Relaxed structures: AlP/In0.3125Ga0.6875P on In0.3125Ga0.6875P(001)

Each layer is strained to the substrate's lattice, and an alloy is one quasirandom cell.

A superlattice of the two layers (Al24Ga15In9P48), relaxed in r2SCAN:
96
Lattice="7.8857 0 0 0 7.8857 0 0 0 32.779" pbc="T T T"
Al 0.026 3.956 0.695
Al 3.921 3.957 0.712
Al 0.025 7.869 0.655
Al 3.922 7.87 0.698
P 5.921 3.944 2.002
P 1.963 7.867 2.034
P 5.927 7.884 1.984
P 1.969 3.961 2.053
Al 1.969 1.967 3.347
Al 5.919 1.968 3.329
Al 5.919 5.917 3.333
Al 1.969 5.918 3.379
P 3.949 1.969 4.667
P 7.882 1.97 4.672
P 3.955 5.916 4.68
P 7.875 5.915 4.685
Al 3.948 0.002 6.004
Al 7.882 0.002 6.005
Al 3.948 3.94 6.005
Al 7.882 3.94 6.005
P 1.971 0 7.328
P 5.916 0.002 7.334
P 1.97 3.943 7.333
P 5.917 3.942 7.339
Al 1.967 1.968 8.661
Al 5.918 1.968 8.662
Al 1.967 5.918 8.663
Al 5.918 5.918 8.663
P 3.944 1.968 9.979
P 7.883 1.961 9.998
P 3.943 5.919 9.984
P 7.884 5.925 10.003
Al 3.945 0.004 11.313
Al 3.945 3.94 11.299
Al 7.881 3.94 11.312
Al 7.881 0.004 11.356
P 1.976 3.935 12.617
P 5.907 3.941 12.637
P 1.995 0.01 12.662
P 5.887 0.004 12.681
Al 1.99 5.895 13.947
Al 1.992 1.994 13.983
Al 5.889 1.994 13.998
Al 5.889 5.895 13.987
P 0.017 5.912 15.217
P 0.005 1.975 15.252
P 3.916 5.817 15.321
P 3.933 2.075 15.356
In 0.027 3.959 16.789
Ga 3.913 3.965 16.796
In 0.034 7.87 16.781
In 3.912 7.874 16.784
P 5.819 4.033 18.178
P 2.061 3.942 18.294
P 5.917 7.793 18.264
P 1.972 0.007 18.382
In 5.902 1.991 19.644
Ga 5.897 5.894 19.612
Ga 1.99 1.99 19.679
Ga 1.987 5.9 19.659
P 3.965 5.911 20.979
P 7.861 5.896 20.957
P 0.087 1.981 21.076
P 3.859 1.972 21.099
Ga 3.946 3.976 22.347
Ga 7.881 3.974 22.346
Ga 3.946 7.849 22.349
Ga 7.881 7.848 22.348
P 1.972 4.045 23.626
P 1.983 7.777 23.649
P 5.897 -0.001 23.711
P 5.911 3.943 23.687
Ga 1.988 5.895 25.039
Ga 5.897 5.897 25.042
In 1.99 1.982 25.055
Ga 5.893 1.989 25.054
P 0.011 5.912 26.312
P 7.783 1.967 26.431
P 3.93 5.825 26.4
P 4.04 2.069 26.52
In 0.004 3.981 27.91
Ga 3.948 3.986 27.901
In 0.005 7.841 27.913
In 3.945 7.851 27.905
P 5.818 4.064 29.326
P 2.072 3.947 29.371
P 5.915 7.768 29.429
P 1.979 0.003 29.47
Ga 1.999 1.995 30.756
In 5.899 1.999 30.759
Ga 1.995 5.896 30.755
Ga 5.894 5.89 30.797
P 0.013 5.889 32.094
P 3.933 5.908 32.139
P 0.104 1.992 32.166
P 3.847 1.977 32.21
